Relaxed structures from a DFT study of a free-standing (010) film of 8 cation layers cut from polar orthorhombic (Pca21) ZrO2; polar axis c, in-plane lattice relaxed, with areas as cut, bare

They can include metastable forms, forms that only their symmetry keeps from distorting, and reference structures, such as a clean host or a free molecule. Many lattices were held, and may come from another functional. Learned potentials proposed many of the starting structures, and made any amorphous part.

A film (32 O and 16 Zr atoms), relaxed in r2SCAN+rVV10 with the lattice free:
48
Lattice="5.1259 -0.0003 0 -0.0003 5.2458 0 0 0 33.4" pbc="T T F"
O 4.621 0.848 7.015
O 2.057 1.795 7.016
Zr 1.144 0.353 8.016
Zr 3.708 2.289 8.017
O 5.027 3.839 8.847
O 2.464 4.049 8.848
O 2.523 1.31 9.448
O 5.086 1.331 9.448
Zr 1.21 2.859 10.291
Zr 3.773 5.028 10.29
O 3.11 3.309 11.264
O 0.547 4.577 11.264
O 3.151 0.672 12.04
O 0.588 1.967 12.04
Zr 1.255 0.187 13.002
Zr 3.818 2.452 13.001
O 5.098 3.865 13.97
O 2.535 4.019 13.97
O 5.098 1.239 14.38
O 2.535 1.399 14.38
Zr 1.247 2.8 15.348
Zr 3.81 5.084 15.348
O 3.11 3.322 16.339
O 0.547 4.563 16.339
O 3.11 0.699 17.061
O 0.547 1.941 17.061
Zr 1.247 0.177 18.052
Zr 3.81 2.461 18.052
O 5.097 3.862 19.02
O 2.535 4.022 19.02
O 5.098 1.242 19.429
O 2.535 1.396 19.43
Zr 1.254 2.81 20.398
Zr 3.817 5.075 20.398
O 3.15 3.296 21.359
O 0.587 4.59 21.359
O 3.109 0.686 22.136
O 0.546 1.955 22.136
Zr 1.21 0.236 23.109
Zr 3.772 2.406 23.109
O 2.522 3.933 23.951
O 5.085 3.954 23.951
O 5.026 1.216 24.553
O 2.463 1.426 24.552
Zr 1.143 2.976 25.383
Zr 3.706 4.912 25.383
O 4.62 3.472 26.385
O 2.057 4.417 26.384
